Relaxed point defects in CaZn4O5 (Cmc21)

Each is one defect in a periodic cell, named by the atoms that it adds and removes. Nearby atoms may have rearranged, and its site needn't be the most stable one. Unless it was free, the lattice is the bulk crystal's, which may come from another functional.

O in place of one Ca atom (Ca7O41Zn32, charge -1, atomic moments summing to 0.9 μB), loosely relaxed in r2SCAN:
80
Lattice="-8.4696 -2.8702 5.2204 8.4696 2.8702 5.2204 -8.4696 8.6106 0" pbc="T T T"
O -1.808 4.789 1.944
O -6.52 7.745 1.932
O -3.397 7.68 1.94
O 0.008 1.699 2.016
O -3.323 1.96 1.966
O -5.049 4.853 1.975
O -10.312 7.72 1.962
O -8.463 4.491 2.209
Zn -3.428 3.845 2.535
Ca -8.411 6.734 2.489
Zn -4.913 0.983 2.638
Zn -1.717 0.962 2.646
Zn 1.72 0.975 2.605
Zn -6.619 3.815 2.623
Zn -11.821 6.714 2.618
Zn -4.996 6.731 2.612
Zn -1.83 6.655 2.568
Ca -0.051 3.759 2.934
O -6.531 -1.996 4.487
O 1.944 0.908 4.523
O -8.472 1.198 4.521
O -3.422 3.801 4.528
O 3.386 3.807 4.521
O -2.076 6.701 4.512
O 2.043 6.698 4.508
O -5.099 0.91 4.607
O -1.908 0.951 4.56
O -10.418 3.743 4.582
O -6.543 3.745 4.583
O -13.531 3.81 4.553
O -11.833 6.682 4.589
O -5.154 6.675 4.585
O -3.418 9.56 4.556
O -8.481 6.83 4.817
O 0.01 9.666 4.898
Ca -8.492 -1.013 5.003
O -0.019 4.622 5.013
Ca -0.015 7.325 5.087
Zn -4.991 -0.971 5.194
Zn -10.193 1.871 5.176
Zn -6.741 1.87 5.164
Zn -3.442 1.921 5.157
Zn 3.429 1.947 5.171
Ca -8.48 4.625 5.192
Zn -15.135 4.773 5.196
Zn -11.938 4.806 5.18
Zn -5.017 4.792 5.176
Zn 4.998 4.75 5.223
Zn -1.966 4.888 5.227
Zn 1.927 4.886 5.231
Zn -6.758 7.73 5.191
Zn -3.572 7.706 5.207
Zn 3.537 7.693 5.211
Zn -10.207 7.757 5.169
Zn -1.8 10.485 5.226
O 0.684 1.802 6.823
O -10.433 7.655 7.144
O -5.12 -0.928 7.173
O -6.757 1.906 7.163
O -3.555 1.969 7.157
O 3.573 2 7.154
O -5.114 4.785 7.158
O -2.052 4.865 7.184
O 2.051 4.87 7.184
O -6.524 7.647 7.156
O -3.396 7.711 7.195
Ca -0.001 3.986 7.378
O -8.492 4.601 7.504
Zn -5.157 0.96 7.747
Zn -2.168 0.816 7.814
Zn 2.163 0.839 7.781
O -0.34 1.699 7.783
Zn -6.689 3.775 7.787
Zn -4.97 6.639 7.789
Zn -12.001 6.669 7.793
Zn -1.828 6.682 7.844
Ca -8.481 6.822 7.812
Zn -3.529 3.816 7.859
O -1.975 0.832 9.757
O -3.356 3.763 9.83

O in place of one Ca atom (Ca7O41Zn32, charge -3, atomic moments summing to 0.9 μB), loosely relaxed in r2SCAN:
80
Lattice="-8.4696 -2.8702 5.2204 8.4696 2.8702 5.2204 -8.4696 8.6106 0" pbc="T T T"
O -3.339 1.943 1.943
O -10.377 7.648 1.923
O 0.024 1.631 1.97
O -1.763 4.725 1.981
O -5.074 4.82 1.98
O -3.369 7.648 1.981
O -6.501 7.701 1.962
O -8.46 4.548 2.248
Zn -1.703 0.923 2.535
Zn -3.433 3.824 2.549
Ca -8.438 6.778 2.482
Zn 1.769 0.962 2.591
Zn -6.658 3.749 2.649
Zn -1.791 6.594 2.599
Zn -11.923 6.702 2.617
Zn -4.985 6.691 2.643
Zn -4.9 0.971 2.716
Ca -0.011 3.618 3.093
O -2.118 0.661 4.382
O 1.903 0.977 4.521
O -8.438 1.204 4.494
O 3.444 3.803 4.508
O -3.591 3.856 4.504
O -2.079 6.645 4.534
O 2.103 6.763 4.512
O -6.427 -2.017 4.565
O -10.425 3.701 4.607
O -6.603 3.733 4.61
O -13.526 3.802 4.561
O -11.814 6.603 4.594
O -5.179 6.698 4.611
O -3.412 9.529 4.582
O -5.038 0.948 4.672
O -8.447 6.803 4.815
Ca -8.416 -1.004 4.91
O 0.037 9.649 4.913
O 0.137 4.923 4.976
O -1.12 2.914 5.062
Ca 0.001 7.275 5.121
Zn -4.918 -0.937 5.195
Zn -10.129 1.825 5.198
Zn -6.716 1.836 5.192
Zn 3.42 1.935 5.188
Zn -3.13 2.045 5.179
Ca -8.507 4.608 5.194
Zn 5.063 4.736 5.192
Zn -15.113 4.782 5.227
Zn -11.941 4.764 5.217
Zn -5.105 4.815 5.208
Zn -1.947 4.782 5.181
Zn 2.076 4.959 5.247
Zn -10.199 7.63 5.216
Zn -3.559 7.67 5.228
Zn 3.602 7.709 5.224
Zn -6.769 7.807 5.186
Zn -1.785 10.469 5.199
Ca -0.007 3.708 7.133
O -5.058 -0.94 7.184
O -6.7 1.854 7.21
O -3.376 1.952 7.186
O 3.434 1.974 7.19
O -5.109 4.785 7.193
O -1.986 4.848 7.171
O 2.033 4.805 7.197
O -10.379 7.654 7.181
O -6.52 7.696 7.154
O -3.38 7.68 7.215
O -8.474 4.594 7.507
Zn -5.016 0.965 7.706
Zn -1.794 0.92 7.776
Zn 1.866 0.94 7.793
O 0.035 1.564 7.775
Zn -6.681 3.718 7.81
Zn -3.479 3.822 7.844
Zn -11.951 6.674 7.82
Zn -4.99 6.669 7.795
Ca -8.434 6.831 7.84
Zn -1.791 6.637 7.859
O -1.92 0.814 9.776
O -3.319 3.762 9.83

O in place of one Ca atom (Ca7O41Zn32, charge +1, atomic moments summing to 0.9 μB), loosely relaxed in r2SCAN:
80
Lattice="-8.4696 -2.8702 5.2204 8.4696 2.8702 5.2204 -8.4696 8.6106 0" pbc="T T T"
O -1.882 4.824 1.948
O 0.044 1.636 1.991
O -3.379 1.966 1.982
O -5.112 4.831 1.955
O -6.478 7.74 1.967
O -3.355 7.705 1.96
O -10.402 7.762 2.023
O -8.471 4.581 2.166
Zn -1.721 1.027 2.464
Ca 0.009 3.782 2.512
Zn -3.483 3.866 2.548
Ca -8.438 6.826 2.466
Zn -4.956 0.941 2.623
Zn 1.782 0.977 2.587
Zn -6.697 3.831 2.619
Zn -11.935 6.7 2.599
Zn -4.959 6.711 2.596
Zn -1.799 6.672 2.59
O -6.371 -2.044 4.523
O 1.985 0.907 4.498
O -1.786 1.222 4.543
O -3.589 3.798 4.525
O 3.497 3.754 4.543
O -5.046 0.901 4.598
O -6.625 3.742 4.577
O -13.5 3.797 4.557
O -10.391 3.759 4.568
O -1.931 6.529 4.565
O 1.942 6.637 4.556
O -11.758 6.721 4.578
O -5.102 6.681 4.576
O -3.362 9.487 4.57
O -8.463 1.118 4.771
O -0.59 3.354 4.771
O -8.447 6.906 4.779
Ca -8.38 -1.162 4.949
O 0.025 9.795 4.937
Ca -0.021 7.543 5.084
Zn -4.934 -0.985 5.234
Zn -10.237 1.903 5.184
Zn -6.692 1.883 5.193
Zn 3.485 1.879 5.189
Zn -3.568 1.999 5.242
O -0.629 1.971 5.154
Ca -8.505 4.695 5.226
Zn -15.06 4.786 5.239
Zn -11.913 4.814 5.191
Zn -5.134 4.819 5.202
Zn 5.114 4.768 5.207
Zn -3.468 7.616 5.197
Zn -10.17 7.693 5.186
Zn -6.693 7.737 5.182
Zn 3.506 7.702 5.2
Zn -2.099 4.749 5.275
Zn 2.293 4.963 5.333
Zn -1.826 10.511 5.269
O -6.506 7.702 7.13
O -10.411 7.763 7.108
O -5.068 -0.904 7.202
O -6.569 1.967 7.183
O -3.38 1.99 7.184
O 3.429 1.969 7.159
O -5.088 4.828 7.187
O -1.932 4.831 7.192
O 1.93 4.823 7.181
O -3.354 7.703 7.178
Ca -0.01 3.788 7.624
O -8.471 4.675 7.564
Zn 1.875 0.936 7.77
Zn -4.984 0.974 7.778
Zn -1.803 0.977 7.795
O 0.049 1.594 7.816
Zn -6.669 3.824 7.796
Zn -11.924 6.721 7.799
Zn -4.967 6.715 7.789
Zn -1.78 6.69 7.828
Ca -8.465 6.961 7.834
Zn -3.499 3.853 7.856
O -1.929 0.823 9.782
O -3.391 3.775 9.828

O in place of one Zn atom (Ca8O41Zn31, charge +2), loosely relaxed in r2SCAN:
80
Lattice="-8.4696 -2.8702 5.2204 8.4696 2.8702 5.2204 -8.4696 8.6106 0" pbc="T T T"
O -3.393 1.994 1.938
O -1.942 4.881 1.94
O -5.082 4.842 1.973
O -10.418 7.706 1.994
O -6.519 7.733 1.976
O -3.395 7.711 1.97
O -0.012 1.661 2.147
O -8.479 4.628 2.205
Ca -0.005 3.91 2.485
Zn -5.003 1.004 2.552
Zn -1.829 0.977 2.553
Zn 1.767 0.958 2.65
Zn -6.681 3.85 2.583
Zn -3.471 3.854 2.595
Zn -4.986 6.702 2.625
Zn -1.819 6.699 2.634
Ca -8.473 6.854 2.6
O -1.995 0.877 4.517
O -5.126 1.076 4.468
O -6.569 3.77 4.544
O -14.534 6.536 4.482
O -12.147 6.548 4.505
O 1.837 0.867 4.642
O -10.393 3.758 4.55
O -3.392 3.778 4.57
O 3.392 3.847 4.559
O -5.118 6.637 4.592
O -1.965 6.621 4.583
O 1.9 6.631 4.584
O -3.362 9.507 4.598
O -0.019 3.984 4.835
O 0.044 9.895 4.841
O -8.467 1.099 4.897
O -8.565 6.884 4.927
O -4.914 -1.42 4.996
Zn 3.453 1.926 5.018
Ca -8.308 -1.177 5.056
Ca -0.033 7.587 5.095
Ca -0.089 1.773 5.225
Zn -10.28 1.89 5.201
Zn -6.662 1.923 5.211
Zn -3.541 1.892 5.178
Ca -8.485 4.639 5.237
Zn -5.003 4.751 5.188
Zn -1.816 4.779 5.212
Zn 1.774 4.777 5.185
Zn 5.01 4.785 5.194
Zn -6.694 7.62 5.231
Zn -3.506 7.633 5.202
Zn 3.478 7.551 5.223
Zn -10.359 7.711 5.225
Zn -1.825 10.549 5.241
Zn -15.06 4.633 5.282
Zn -11.962 4.602 5.258
O 3.398 2.04 7.047
O 1.917 4.884 7.138
O -6.555 2.032 7.165
O -3.379 1.992 7.156
O -5.092 4.826 7.165
O -1.924 4.867 7.174
O -6.532 7.72 7.202
O -3.414 7.701 7.197
O -10.486 7.759 7.151
O -5.136 -0.869 7.529
Zn 1.896 0.989 7.605
O 0.051 1.679 7.61
O -8.489 4.644 7.556
Zn -3.545 9.592 7.623
Ca -8.52 6.903 7.739
Zn -5.002 1.025 7.785
Zn -6.663 3.854 7.849
Zn -3.476 3.866 7.793
Ca 0.001 3.977 7.799
Zn -12 6.714 7.809
Zn -4.995 6.677 7.807
Zn -1.804 6.72 7.795
Zn -1.871 0.966 7.876
O -1.887 0.917 9.827
O -3.377 3.778 9.771
O -5.073 6.556 9.794

O in place of one Zn atom (Ca8O41Zn31, charge -2), loosely relaxed in r2SCAN:
80
Lattice="-8.4696 -2.8702 5.2204 8.4696 2.8702 5.2204 -8.4696 8.6106 0" pbc="T T T"
O -10.403 7.717 1.745
O -3.464 2.002 1.939
O -5.108 4.843 1.956
O -1.952 4.803 1.982
O -6.727 7.64 2.003
O -3.439 7.669 1.969
O 0.017 1.769 2.078
Zn -1.804 0.966 2.278
O -8.51 4.642 2.376
Zn 1.766 0.93 2.527
Zn -11.909 6.759 2.536
Zn -5.012 0.986 2.607
Zn -3.531 3.847 2.619
Zn -6.677 3.878 2.622
Zn -5.089 6.734 2.567
Zn -1.851 6.682 2.604
Ca -0.025 3.933 2.652
Ca -8.705 6.994 3.045
O -1.905 1.239 4.262
O -11.944 6.542 4.442
O 1.954 0.851 4.5
O -4.95 6.61 4.54
O -1.136 -0.033 4.619
O -5.057 0.859 4.593
O -10.497 3.688 4.578
O -6.424 3.655 4.553
O -13.616 3.764 4.614
O -3.388 3.769 4.597
O 3.339 3.761 4.552
O -1.843 6.62 4.58
O 1.854 6.63 4.588
O -3.441 9.473 4.599
O 0.029 9.768 4.588
O -6.529 -1.98 4.654
O -8.482 1.278 4.797
Zn -1.77 10.515 4.926
Ca -8.44 -0.988 5.018
O -0.006 3.96 4.972
Ca -8.449 4.377 5.104
O -8.034 6.483 5.098
Zn -4.877 -1.042 5.196
Zn -6.62 1.849 5.244
Zn -10.352 1.872 5.24
Zn -3.499 1.888 5.208
Zn 3.472 1.874 5.192
Zn -15.228 4.765 5.227
Zn -11.982 4.795 5.188
Zn -5.002 4.784 5.222
Zn -1.823 4.777 5.215
Zn 1.796 4.785 5.219
Zn 4.904 4.782 5.189
Zn -6.5 7.628 5.222
Zn -3.411 7.627 5.202
Zn 3.42 7.646 5.194
Ca 0.063 1.675 5.31
Ca -0.007 7.679 5.257
O -5.092 -0.943 7.174
O -6.555 1.945 7.208
O -3.396 1.967 7.177
O 3.359 2.015 7.164
O -5.134 4.849 7.21
O -1.988 4.877 7.174
O 1.931 4.903 7.177
O -3.402 7.693 7.17
O -6.474 7.819 7.192
O -8.509 4.452 7.404
Ca -8.482 6.77 7.394
O 0.016 1.798 7.629
Ca -0.022 4.037 7.704
O -10.393 7.735 7.682
Zn -4.99 0.917 7.791
Zn -6.703 3.819 7.837
Zn -3.526 3.855 7.798
Zn -11.951 6.682 7.801
Zn -1.819 0.989 7.893
Zn 1.873 0.976 7.93
Zn -5.005 6.75 7.865
Zn -1.863 6.722 7.855
O -3.46 3.779 9.778
O -1.948 1.01 9.893

O in place of one Zn atom (Ca8O41Zn31, charge -4), loosely relaxed in r2SCAN:
80
Lattice="-8.4696 -2.8702 5.2204 8.4696 2.8702 5.2204 -8.4696 8.6106 0" pbc="T T T"
O 0.08 1.812 1.895
O -1.957 4.801 1.936
O -6.714 7.57 1.948
O -10.362 7.67 1.884
O -3.366 1.927 1.953
O -5.066 4.814 1.994
O -3.431 7.679 1.966
O -8.508 4.405 2.142
Zn -6.658 3.821 2.611
Zn -11.901 6.733 2.608
Zn -5.079 6.725 2.567
Zn 1.577 0.817 2.71
Zn -4.893 0.954 2.656
Zn -3.471 3.74 2.704
Zn -1.948 6.617 2.682
Zn -1.514 0.835 2.769
Ca -0.182 3.766 2.837
Ca -8.623 6.637 3.007
O -8.617 8.536 4.014
O -1.798 2.223 4.173
O -6.499 3.577 4.546
O -10.497 3.68 4.54
O 3.417 3.808 4.533
O -11.924 6.566 4.512
O -5.129 6.781 4.54
O -6.532 -1.972 4.582
O 2.054 1.048 4.63
O -13.616 3.77 4.587
O -1.987 6.581 4.635
O 1.934 6.612 4.635
O -3.309 9.514 4.557
O 0.009 9.754 4.558
O -4.964 0.863 4.652
O -8.495 1.318 4.713
O -3.659 4.029 4.653
Ca -8.473 -0.972 4.936
Ca -0.04 7.568 5.047
Zn -3.445 2.077 5.142
O 0.033 4.093 5.127
Zn -6.834 7.742 5.1
Zn -10.375 1.825 5.188
Zn -6.6 1.761 5.244
Zn 3.611 1.942 5.211
Zn -1.922 4.7 5.243
Zn -15.242 4.787 5.207
Zn -11.974 4.787 5.179
Zn -5.293 4.952 5.212
O -7.937 6.097 5.167
Zn -3.525 7.668 5.201
Zn 3.459 7.666 5.243
Zn -1.7 10.523 5.156
Zn -4.91 -1.062 5.266
Ca -0.03 1.648 5.344
Zn 1.882 4.766 5.275
Zn 4.997 4.753 5.251
Ca -8.479 4.065 5.378
O -3.483 1.958 7.146
O -6.588 7.833 7.131
O -5.15 -1.012 7.225
O -6.695 1.876 7.225
O 3.422 1.993 7.197
O -2.066 4.808 7.207
O 2.038 4.833 7.23
O -5.244 4.859 7.227
O -3.451 7.681 7.183
O -10.412 7.783 7.21
Ca -8.528 6.706 7.362
O -0.024 1.835 7.647
Ca -0.01 4.103 7.605
O -8.549 4.407 7.677
Zn -5.063 0.866 7.766
Zn -1.881 0.947 7.834
Zn -3.632 3.829 7.781
Zn -11.91 6.743 7.762
Zn -1.885 6.668 7.8
Zn -5.11 6.777 7.822
Zn 1.847 1.003 7.851
Zn -6.694 3.718 7.909
O -1.949 0.911 9.79
O -3.472 3.746 9.767

O in place of one Zn atom (Ca8O41Zn31, charge +1, atomic moments summing to 0.9 μB), loosely relaxed in r2SCAN:
80
Lattice="-8.4696 -2.8702 5.2204 8.4696 2.8702 5.2204 -8.4696 8.6106 0" pbc="T T T"
O -3.387 1.996 1.945
O -1.928 4.884 1.944
O -5.082 4.844 1.972
O -10.411 7.702 1.993
O -6.526 7.733 1.976
O -3.393 7.714 1.966
O -0.011 1.657 2.145
O -8.485 4.642 2.198
Zn -5.005 1.011 2.541
Ca -0.006 3.902 2.487
Zn -1.831 0.976 2.551
Zn -6.682 3.854 2.577
Zn -3.469 3.859 2.593
Zn -4.986 6.702 2.62
Zn -1.82 6.704 2.635
Ca -8.471 6.855 2.603
Zn 1.768 0.957 2.654
O -1.981 0.868 4.521
O -5.129 1.094 4.472
O -10.384 3.761 4.545
O -6.589 3.778 4.548
O -14.548 6.525 4.47
O -12.132 6.546 4.49
O 1.831 0.867 4.647
O -3.39 3.782 4.573
O 3.395 3.853 4.57
O -5.118 6.64 4.591
O -1.951 6.628 4.587
O 1.89 6.633 4.585
O -3.364 9.508 4.602
O -0.019 3.975 4.829
O 0.046 9.906 4.832
O -8.472 1.083 4.901
O -8.57 6.89 4.926
O -4.914 -1.428 4.991
Zn 3.449 1.938 5.013
Ca -8.304 -1.183 5.063
Ca -0.027 7.6 5.098
Ca -0.088 1.773 5.24
Zn -10.282 1.892 5.204
Zn -6.681 1.931 5.215
Zn -3.521 1.895 5.175
Ca -8.489 4.647 5.243
Zn -5.008 4.742 5.181
Zn -1.813 4.778 5.207
Zn 1.776 4.776 5.192
Zn 5.012 4.791 5.192
Zn 3.476 7.55 5.219
Zn -6.69 7.618 5.228
Zn -3.504 7.628 5.199
Zn -10.381 7.697 5.224
Zn -1.827 10.548 5.241
Zn -15.053 4.638 5.28
Zn -11.96 4.604 5.252
O 3.4 2.039 7.048
O -6.567 2.028 7.169
O -3.372 1.987 7.157
O -5.094 4.823 7.162
O -1.916 4.864 7.173
O 1.893 4.879 7.153
O -6.536 7.714 7.197
O -3.413 7.697 7.193
O -10.484 7.755 7.153
O -5.138 -0.869 7.549
Zn 1.91 0.982 7.616
O 0.057 1.668 7.619
O -8.487 4.656 7.553
Zn -3.544 9.591 7.622
Ca -8.521 6.903 7.735
Zn -5.004 1.032 7.784
Zn -6.662 3.852 7.85
Zn -3.476 3.862 7.784
Ca -0.005 3.969 7.807
Zn -12.005 6.713 7.81
Zn -4.993 6.673 7.802
Zn -1.803 6.717 7.788
Zn -1.874 0.963 7.88
O -1.876 0.916 9.832
O -3.375 3.784 9.766
O -5.07 6.557 9.787

O in place of one Zn atom (Ca8O41Zn31, charge -1, atomic moments summing to 0.9 μB), loosely relaxed in r2SCAN:
80
Lattice="-8.4696 -2.8702 5.2204 8.4696 2.8702 5.2204 -8.4696 8.6106 0" pbc="T T T"
O -10.388 7.697 1.782
O -3.456 2.003 1.948
O -5.098 4.848 1.949
O -1.942 4.816 1.98
O -6.715 7.649 1.993
O -3.423 7.678 1.959
O -0.015 1.754 2.139
Zn -1.825 0.962 2.22
O -8.491 4.656 2.356
Zn 1.767 0.93 2.543
Zn -11.921 6.75 2.537
Zn -5.018 0.984 2.598
Zn -6.663 3.876 2.609
Zn -3.52 3.863 2.605
Ca -0.008 3.955 2.623
Zn -5.072 6.737 2.551
Zn -1.838 6.689 2.605
Ca -8.662 6.936 2.994
O -1.982 1.081 4.277
O 1.903 0.859 4.521
O -6.421 3.663 4.545
O -11.936 6.56 4.454
O -4.949 6.622 4.53
O -5.054 0.865 4.588
O -10.476 3.699 4.57
O -13.604 3.772 4.611
O -3.371 3.771 4.588
O 3.34 3.758 4.558
O -1.841 6.628 4.579
O 1.871 6.621 4.585
O -3.436 9.492 4.576
O 0.021 9.79 4.584
O -6.524 -1.971 4.653
O -1.315 -0.107 4.754
O -8.48 1.25 4.826
O -0.012 3.929 4.949
Ca -8.441 -1.01 5.049
Zn -1.769 10.492 4.982
Ca -8.436 4.392 5.125
O -8.064 6.529 5.089
Zn -4.885 -1.031 5.204
Zn -10.348 1.882 5.241
Zn -6.626 1.859 5.238
Zn -3.567 1.944 5.228
Zn 3.453 1.87 5.184
Zn -15.215 4.771 5.217
Zn -11.969 4.792 5.182
Zn -4.997 4.792 5.211
Zn -1.809 4.789 5.217
Zn 1.785 4.779 5.219
Zn 4.897 4.788 5.187
Zn -6.49 7.624 5.229
Zn -3.407 7.634 5.196
Zn 3.429 7.647 5.188
Ca 0.011 7.672 5.228
Ca 0.017 1.679 5.323
O -5.102 -0.937 7.181
O -6.534 1.956 7.198
O -3.383 1.97 7.178
O 3.368 2.009 7.161
O -5.117 4.856 7.198
O -1.971 4.882 7.173
O 1.929 4.897 7.175
O -3.39 7.701 7.166
O -6.467 7.817 7.195
O -8.489 4.47 7.423
Ca -8.465 6.774 7.41
O 0.009 1.787 7.626
O -10.408 7.756 7.554
Ca -0.017 4.04 7.732
Zn -4.988 0.926 7.802
Zn -6.678 3.823 7.838
Zn -3.512 3.87 7.801
Zn -11.954 6.684 7.784
Zn -1.842 6.73 7.845
Zn -1.822 0.993 7.919
Zn 1.873 0.977 7.926
Zn -4.993 6.748 7.859
O -3.446 3.777 9.777
O -1.954 0.975 9.908

O in place of one Zn atom (Ca8O41Zn31, charge -3, atomic moments summing to 0.9 μB), loosely relaxed in r2SCAN:
80
Lattice="-8.4696 -2.8702 5.2204 8.4696 2.8702 5.2204 -8.4696 8.6106 0" pbc="T T T"
O -10.413 7.701 1.809
O 0.063 1.698 1.977
O -3.391 1.905 1.956
O -5.069 4.802 1.986
O -1.937 4.774 1.96
O -6.683 7.606 1.984
O -3.419 7.657 1.97
O -8.496 4.519 2.251
Zn -4.949 0.943 2.639
Zn 1.742 0.897 2.555
Zn -6.653 3.837 2.642
Zn -1.878 6.622 2.636
Zn -11.913 6.728 2.567
Zn -5.056 6.699 2.569
Zn -1.7 0.852 2.697
Zn -3.475 3.749 2.672
Ca -0.156 3.73 2.827
Ca -8.63 6.794 2.918
O -1.789 2.168 4.143
O -0.807 -0.121 4.234
O 1.952 0.91 4.531
O 3.376 3.755 4.542
O -11.969 6.541 4.468
O -5.017 6.701 4.545
O -6.537 -1.965 4.636
O -4.989 0.895 4.637
O -6.498 3.631 4.588
O -10.512 3.668 4.56
O -13.621 3.753 4.615
O -3.574 3.994 4.636
O -1.887 6.589 4.602
O 1.909 6.602 4.61
O -3.383 9.491 4.564
O 0.005 9.777 4.596
O -8.493 1.271 4.721
Ca -8.495 -1.004 4.987
Zn -3.445 2.053 5.137
O 0.04 4.027 5.126
O -8.005 6.374 5.078
Ca -0.001 7.615 5.136
Zn -1.76 10.527 5.071
Zn -4.891 -1.023 5.228
Zn -10.348 1.829 5.214
Zn 3.504 1.875 5.182
Ca -8.494 4.285 5.229
Zn -1.866 4.725 5.24
Zn 4.953 4.733 5.241
Zn -15.226 4.781 5.221
Zn -11.984 4.785 5.189
Zn -3.431 7.638 5.196
Zn 3.451 7.636 5.229
Zn -6.601 7.683 5.187
Zn -6.64 1.799 5.257
Zn 1.863 4.766 5.27
Zn -5.18 4.891 5.251
Ca -0.023 1.617 5.36
O -3.455 1.972 7.133
O -5.096 -0.969 7.2
O -6.685 1.861 7.239
O 3.375 1.982 7.165
O -5.205 4.838 7.247
O -2.028 4.83 7.202
O 2.009 4.865 7.229
O -3.412 7.671 7.172
O -6.503 7.819 7.177
O -10.401 7.756 7.332
Ca -8.49 6.76 7.398
O -8.526 4.464 7.531
Ca -0.003 4.044 7.624
O -0.011 1.781 7.652
Zn -5.035 0.911 7.772
Zn -1.881 0.955 7.835
Zn -3.578 3.836 7.807
Zn -11.905 6.7 7.768
Zn -1.858 6.678 7.829
Zn 1.852 0.983 7.912
Zn -6.723 3.728 7.871
Zn -5.034 6.745 7.86
O -1.977 0.932 9.789
O -3.46 3.735 9.789

Ca in place of one O atom (Ca9O39Zn32, charge +2), loosely relaxed in r2SCAN:
80
Lattice="-8.4696 -2.8702 5.2204 8.4696 2.8702 5.2204 -8.4696 8.6106 0" pbc="T T T"
O -1.903 4.754 1.946
O -3.403 7.529 1.896
O -6.589 7.575 1.858
O -10.462 7.72 1.859
O -5.094 4.736 1.981
O -3.432 1.907 2.074
O 0.073 1.603 2.332
O -8.424 4.692 2.334
Zn 2.074 0.842 2.44
Ca 0.081 3.9 2.47
Zn -11.977 6.679 2.527
Zn -1.809 0.914 2.596
Zn -3.468 3.812 2.612
Zn -5.044 6.623 2.566
Zn -1.816 6.616 2.574
Ca -8.534 6.949 2.615
Zn -6.667 3.779 2.657
Zn -4.987 0.868 2.787
O -6.587 -2.128 4.44
O 2.032 0.811 4.43
O -1.966 0.871 4.544
O -10.42 3.611 4.49
O 3.43 3.822 4.512
O -11.888 6.525 4.504
O 1.977 6.537 4.488
O -5.094 6.591 4.547
O -1.873 6.626 4.533
O -3.437 9.469 4.464
O -6.551 3.687 4.636
O -3.362 3.806 4.593
O -0.072 9.707 4.681
O 0.054 3.934 4.774
O -5.026 0.717 4.853
O -8.569 6.957 4.947
O -8.421 1.019 4.985
Ca 0.056 1.665 4.989
Ca -8.532 4.666 4.993
Zn -15.203 4.64 5.108
Zn -11.938 4.647 5.138
Zn -1.71 4.765 5.116
Zn -3.472 7.592 5.132
Zn -1.86 10.447 5.112
Zn -10.275 1.818 5.216
Zn 3.486 1.868 5.185
Zn -3.42 1.957 5.181
Zn -4.995 4.742 5.188
Ca 0.041 7.525 5.19
Zn -6.647 7.619 5.185
Zn -10.451 7.66 5.202
Zn -5.07 -1.401 5.345
Ca -8.424 -1.253 5.259
Zn -6.617 1.856 5.266
Zn 3.472 7.677 5.269
Zn 5.088 4.646 5.367
Zn 1.763 4.656 5.352
O 3.363 1.961 7.149
O -1.682 4.952 7.086
O -6.594 7.635 7.135
O -3.402 7.67 7.121
O -2.349 -0.761 7.152
O -3.31 2.192 7.212
O -5.056 4.79 7.206
O 0 1.62 7.324
O -6.395 2.067 7.285
O -8.582 4.666 7.309
O 1.954 4.779 7.284
Ca -4.707 0.473 7.389
Zn -6.843 4.025 7.605
Ca -8.683 6.936 7.577
Zn 1.81 0.887 7.725
Zn -3.244 4.114 7.668
Zn -12.172 6.479 7.707
Zn -1.79 1.041 7.814
Zn -5.015 6.714 7.773
Zn -1.778 6.776 7.762
Ca 0.047 3.816 7.857
Zn -5.031 2.737 8.7
O -3.467 3.685 9.734
O -5.101 6.583 9.744
O -1.909 0.864 9.764

Ca in place of one O atom (Ca9O39Zn32, charge +4), loosely relaxed in r2SCAN:
80
Lattice="-8.4696 -2.8702 5.2204 8.4696 2.8702 5.2204 -8.4696 8.6106 0" pbc="T T T"
O -5.115 4.776 1.937
O -1.944 4.79 1.903
O -3.421 7.59 1.892
O -10.351 7.733 1.929
O -6.552 7.701 1.901
O -3.381 1.949 2.05
O -8.432 4.564 2.195
O -0.001 1.725 2.34
Ca 0.034 3.994 2.496
Zn -4.971 1 2.649
Zn -6.662 3.785 2.62
Zn -3.492 3.854 2.586
Zn -5.036 6.634 2.552
Zn -1.829 6.601 2.553
Ca -8.485 6.739 2.565
Zn -1.83 0.921 2.666
Zn 1.521 0.68 2.777
Zn -3.19 9.189 2.818
Zn -4.935 -1.118 4.42
O 2.061 6.463 4.404
O -10.423 3.64 4.496
O 3.434 3.733 4.541
O -11.777 6.523 4.451
O -5.124 6.634 4.524
O -1.901 6.655 4.503
O -6.573 -2.02 4.551
O -1.97 0.882 4.614
O 1.974 0.894 4.598
O -6.562 3.714 4.596
O -3.39 3.842 4.563
O -3.405 9.461 4.675
O -0.011 9.711 4.728
O -5.016 0.801 4.777
O 0.016 4.012 4.788
O -8.527 6.929 4.935
O -8.441 1.08 4.972
Ca -0.029 1.801 5.139
Ca -8.539 4.634 5.078
Zn -15.166 4.721 5.139
Zn -11.947 4.673 5.121
Zn -1.761 4.806 5.127
Ca 0.09 7.465 5.06
Ca -8.475 -1.164 5.237
Zn -10.311 1.828 5.18
Zn -6.654 1.897 5.231
Zn -3.415 2.027 5.165
Zn -5.023 4.775 5.157
Zn -3.493 7.504 5.21
Zn -10.366 7.645 5.193
Zn -6.652 7.612 5.237
Zn 3.485 7.638 5.209
Zn -1.764 10.466 5.198
Zn 3.499 1.896 5.294
Zn 1.764 4.654 5.304
Zn 5.09 4.655 5.345
Ca -4.734 0.235 7.137
O -1.768 4.886 7.083
O -2.398 -0.803 7.152
O -6.377 1.943 7.224
O -3.436 2.074 7.225
O -5.08 4.813 7.156
O 1.944 4.794 7.229
O -3.402 7.604 7.159
O -6.575 7.679 7.184
O 3.404 1.938 7.329
O -0.058 1.656 7.438
O -8.545 4.641 7.403
Zn -6.78 3.96 7.608
Ca -8.604 6.927 7.622
Zn -3.357 9.468 7.639
Zn -3.33 4.069 7.676
Zn 1.721 0.9 7.763
Zn -5.026 6.69 7.818
Zn -1.765 6.706 7.766
Zn -1.861 1.026 7.856
Ca 0.027 3.902 7.868
Zn -5.001 2.51 8.621
O -3.454 3.654 9.703
O -1.917 0.825 9.785
O -5.114 6.599 9.786
